Relaxed structures from a DFT study of Cl substituting for Si at the (101) twin boundary in C54 TiSi2

They can include metastable forms and reference structures, such as a clean host or a free molecule. Learned potentials proposed many of the starting structures, and made any amorphous part.

A slab (112 Si and 56 Ti atoms), relaxed in r2SCAN with the first 20 atoms held:
168
Lattice="8.228 4.885 0 -8.228 4.885 0 0 0 39.89" pbc="T T F"
Ti 1.039 1.684 16.907
Ti -5.15 4.126 16.907
Ti 3.078 4.126 16.907
Ti 1.039 6.569 16.907
Si 2.454 2.659 18.899
Ti -3.07 2.854 18.903
Si -0.406 2.855 18.904
Si -6.565 5.101 18.899
Si 1.663 5.101 18.899
Si -3.705 5.297 18.904
Ti -1.041 5.296 18.903
Si 4.523 5.297 18.904
Ti 7.187 5.296 18.903
Si 2.454 7.544 18.899
Ti -3.07 7.739 18.903
Si -0.406 7.74 18.904
Ti 1.041 1.681 20.889
Ti -5.151 4.123 20.889
Ti 3.077 4.123 20.889
Ti 1.041 6.566 20.889
Si -1.307 5.743 4.763
Si 2.654 5.449 6.275
Si -0.545 0.83 6.352
Ti -1.05 3.344 6.372
Si 0.214 5.708 6.384
Si -5.572 6.095 6.449
Ti -1.13 7.979 6.393
Si 1.523 3.323 6.476
Ti -3.084 5.623 6.48
Ti 5.163 5.606 6.475
Si -3.652 3.161 6.604
Si 4.502 3.209 6.581
Si 1.258 8.996 6.593
Ti 1.024 1.85 8.494
Si -1.751 1.92 8.48
Ti 3.078 4.312 8.547
Ti -5.143 4.362 8.482
Si -2.3 4.355 8.54
Si 0.287 4.363 8.515
Si 5.846 4.355 8.549
Si -1.733 6.792 8.529
Ti 1.08 6.84 8.452
Si 3.773 6.766 8.502
Si -4.415 6.783 8.614
Si 0.173 9.203 8.698
Ti -1.038 0.632 10.608
Ti -3.063 3.068 10.603
Si -0.287 3.069 10.617
Si 2.35 3.076 10.633
Ti 5.152 3.068 10.625
Si -6.47 5.521 10.624
Si -3.791 5.499 10.643
Ti -1.029 5.509 10.621
Si 1.746 5.536 10.595
Si 4.41 5.519 10.622
Si 2.382 7.981 10.607
Si -0.302 7.93 10.693
Si -2.372 1.806 12.697
Si 0.31 1.791 12.7
Si -4.421 4.232 12.696
Si -1.744 4.239 12.697
Ti 1.028 4.237 12.7
Si 3.804 4.237 12.693
Si 6.474 4.25 12.701
Ti -5.139 6.674 12.708
Si -2.36 6.686 12.701
Si 0.325 6.671 12.723
Ti 3.084 6.678 12.701
Ti 1.037 9.116 12.708
Si -0.303 0.522 14.766
Si 1.76 2.943 14.788
Si -3.806 2.965 14.764
Ti -1.031 2.961 14.771
Si 4.419 2.966 14.766
Si -5.87 5.386 14.793
Ti -3.081 5.406 14.77
Si -0.306 5.403 14.774
Si 2.358 5.385 14.79
Ti 5.146 5.406 14.77
Ti -1.029 7.848 14.771
Si 1.765 7.83 14.795
Si -1.757 1.691 16.835
Si -2.354 4.132 16.834
Si 5.875 4.134 16.834
Si -1.757 6.576 16.835
Si 0.294 4.122 16.863
Si -4.403 6.566 16.862
Si 3.825 6.565 16.863
Si 0.292 9.008 16.862
Si 0.292 4.121 20.943
Si -4.402 6.564 20.943
Si 3.827 6.564 20.943
Si 0.292 9.007 20.944
Si -1.756 1.69 20.973
Si -2.354 4.132 20.973
Si 5.874 4.132 20.972
Si -1.756 6.575 20.972
Si -0.304 0.525 23.038
Si 1.76 2.94 23.004
Si -3.806 2.968 23.038
Ti -1.03 2.966 23.039
Si 4.423 2.968 23.037
Si -5.87 5.382 23.005
Ti -3.079 5.408 23.039
Si -0.305 5.409 23.037
Si 2.358 5.382 23.004
Ti 5.147 5.409 23.037
Ti -1.029 7.85 23.037
Si 1.762 7.824 23.004
Si -2.362 1.806 25.116
Si 0.311 1.79 25.109
Si -4.417 4.232 25.109
Si -1.747 4.25 25.119
Ti 1.035 4.228 25.086
Si 3.808 4.231 25.107
Si 6.477 4.249 25.111
Ti -5.142 6.673 25.087
Si -2.362 6.691 25.117
Si 0.316 6.671 25.103
Ti 3.086 6.67 25.086
Ti 1.032 9.114 25.084
Ti -1.03 0.632 27.199
Ti -3.084 3.077 27.205
Si -0.302 3.073 27.185
Si 2.375 3.065 27.177
Ti 5.149 3.079 27.204
Si -6.47 5.504 27.166
Si -3.801 5.52 27.191
Ti -1.028 5.519 27.215
Si 1.744 5.499 27.173
Si 4.428 5.513 27.179
Si 2.367 7.944 27.166
Si -0.322 7.954 27.159
Ti -5.143 4.337 29.241
Ti 1.025 6.772 29.247
Si 3.8 6.766 29.233
Si 0.308 9.199 29.195
Si -1.75 1.935 29.287
Ti 1.044 1.893 29.25
Si 0.29 4.331 29.273
Ti 3.092 4.325 29.269
Si -2.355 4.377 29.302
Si 5.856 4.382 29.3
Si -4.389 6.783 29.274
Si -1.748 6.831 29.312
Si -0.184 0.72 31.179
Si -3.847 3.186 31.28
Si 1.795 3.163 31.348
Si -5.868 5.611 31.328
Si 2.329 5.594 31.324
Si 1.757 8.034 31.311
Ti -1.016 3.148 31.445
Si 4.471 3.174 31.426
Ti -3.102 5.615 31.402
Si -0.351 5.647 31.359
Ti 5.131 5.648 31.42
Ti -1.036 8.117 31.453
Si -4.51 4.457 33.345
Si 6.927 5.377 33.274
Ti 3.124 2.007 33.354
Si -2.692 2.531 33.396
Ti -7.147 4.439 33.358
Ti 1.033 4.46 33.389
Si 3.603 4.486 33.364
Si -1.55 4.834 33.385
Si 0.399 6.905 33.389
Ti 3.019 6.902 33.37
Si 0.57 2.048 33.491

A slab (1 Cl, 111 Si and 56 Ti atoms), relaxed in r2SCAN with the first 20 atoms held:
168
Lattice="8.228 4.885 0 -8.228 4.885 0 0 0 39.89" pbc="T T F"
Ti 1.039 1.684 16.907
Ti -5.15 4.126 16.907
Ti 3.078 4.126 16.907
Ti 1.039 6.569 16.907
Si 2.454 2.659 18.899
Ti -3.07 2.854 18.903
Si -0.406 2.855 18.904
Si -6.565 5.101 18.899
Si 1.663 5.101 18.899
Si -3.705 5.297 18.904
Ti -1.041 5.296 18.903
Si 4.523 5.297 18.904
Ti 7.187 5.296 18.903
Si 2.454 7.544 18.899
Ti -3.07 7.739 18.903
Si -0.406 7.74 18.904
Ti 1.041 1.681 20.889
Ti -5.151 4.123 20.889
Ti 3.077 4.123 20.889
Ti 1.041 6.566 20.889
Si 1.536 3.14 6.354
Si -3.585 3.261 6.378
Si -5.609 5.852 6.443
Si 1.377 8.614 6.447
Si -0.475 0.764 6.519
Ti -1.055 3.182 6.485
Si 4.45 3.211 6.492
Ti 5.183 5.648 6.527
Ti -3.049 5.659 6.498
Ti -1.137 8.082 6.506
Si -0.471 5.65 6.57
Si 2.789 6.594 6.589
Ti 3.066 4.389 8.393
Ti 1.035 1.869 8.507
Ti -5.154 4.319 8.468
Si -2.344 4.337 8.542
Si 0.346 4.342 8.482
Si -4.417 6.805 8.55
Ti 1.013 6.822 8.471
Si -1.749 1.907 8.562
Si 5.852 4.337 8.569
Si -1.794 6.78 8.57
Si 0.235 9.231 8.594
Si 3.917 6.777 8.694
Ti -1.031 0.628 10.637
Ti -3.077 3.066 10.629
Si -0.279 3.076 10.615
Si 2.376 3.11 10.574
Ti 5.145 3.06 10.64
Si -6.47 5.531 10.616
Si -3.818 5.504 10.628
Ti -1.031 5.507 10.622
Si 1.74 5.545 10.587
Si 2.354 7.98 10.613
Si 4.415 5.486 10.684
Si -0.309 7.946 10.651
Si -2.358 1.799 12.707
Si 0.309 1.799 12.693
Si -4.423 4.236 12.703
Si -1.74 4.242 12.701
Ti 1.035 4.24 12.694
Si 3.793 4.232 12.72
Si 6.478 4.237 12.706
Ti -5.142 6.684 12.693
Si -2.364 6.677 12.705
Si 0.315 6.677 12.7
Ti 3.081 6.678 12.7
Ti 1.028 9.123 12.704
Si -0.3 0.524 14.766
Si 1.759 2.946 14.787
Si -3.807 2.964 14.767
Ti -1.028 2.963 14.773
Si 4.422 2.961 14.772
Si -5.87 5.39 14.787
Ti -3.081 5.402 14.774
Si -0.303 5.407 14.767
Si 2.354 5.39 14.793
Ti 5.146 5.404 14.774
Ti -1.028 7.848 14.773
Si 1.76 7.832 14.791
Si -1.757 1.69 16.836
Si -2.354 4.132 16.836
Si 5.875 4.133 16.836
Si -1.757 6.575 16.836
Si 0.292 4.123 16.863
Si -4.404 6.565 16.864
Si 3.824 6.566 16.862
Si 0.292 9.009 16.862
Si 0.292 4.121 20.943
Si -4.403 6.564 20.944
Si 3.826 6.564 20.943
Si 0.291 9.007 20.943
Si -1.756 1.691 20.973
Si -2.355 4.133 20.973
Si 5.874 4.133 20.973
Si -1.756 6.576 20.973
Si -0.304 0.526 23.038
Si 1.76 2.938 23.004
Si -3.806 2.968 23.038
Ti -1.031 2.967 23.041
Si 4.423 2.968 23.037
Si -5.871 5.381 23.003
Ti -3.08 5.408 23.041
Si -0.305 5.409 23.037
Si 2.357 5.38 23.004
Ti 5.148 5.408 23.04
Si 1.761 7.823 23.002
Ti -1.03 7.85 23.038
Si -2.363 1.812 25.117
Si 0.309 1.788 25.108
Si -4.421 4.229 25.107
Ti 1.032 4.228 25.084
Si 3.806 4.232 25.107
Si -1.747 4.254 25.122
Si 6.477 4.254 25.114
Ti -5.142 6.671 25.083
Si -2.362 6.695 25.115
Si 0.314 6.669 25.103
Ti 3.084 6.671 25.084
Ti 1.033 9.112 25.083
Ti -1.028 0.633 27.206
Ti -3.08 3.081 27.214
Si -0.304 3.077 27.184
Si 2.364 3.058 27.161
Ti 5.154 3.074 27.208
Si -6.469 5.499 27.16
Si -3.793 5.518 27.177
Ti -1.033 5.52 27.221
Si 1.743 5.498 27.17
Si 4.426 5.516 27.179
Si -0.321 7.948 27.159
Si 2.37 7.938 27.168
Ti 1.032 1.886 29.241
Ti -5.143 4.337 29.238
Ti 3.077 4.332 29.235
Si -4.42 6.774 29.219
Si 3.811 6.775 29.244
Si 0.318 9.193 29.186
Si -1.751 1.95 29.294
Si 0.282 4.326 29.284
Si -2.365 4.398 29.318
Si 5.863 4.396 29.288
Si -1.721 6.834 29.338
Ti 1.026 6.761 29.252
Si -0.194 0.693 31.182
Si 4.385 3.235 31.225
Si -3.815 3.209 31.309
Si 1.766 3.154 31.327
Si -5.857 5.613 31.314
Si 2.344 5.607 31.297
Si 1.752 8.045 31.302
Si -0.304 5.59 31.411
Ti 5.17 5.665 31.422
Ti -1.026 3.127 31.476
Ti -3.076 5.667 31.482
Ti -1.078 8.067 31.54
Ti 3.194 1.999 33.306
Si -4.605 4.404 33.347
Ti -7.145 4.47 33.339
Si 3.693 4.501 33.254
Si 6.944 5.363 33.297
Ti 1.166 4.459 33.414
Si 0.536 6.928 33.352
Ti 3.039 6.889 33.362
Si -2.753 2.447 33.505
Si 0.626 2.058 33.591
Cl -2.507 6.883 33.664
Si -1.04 3.818 34.096
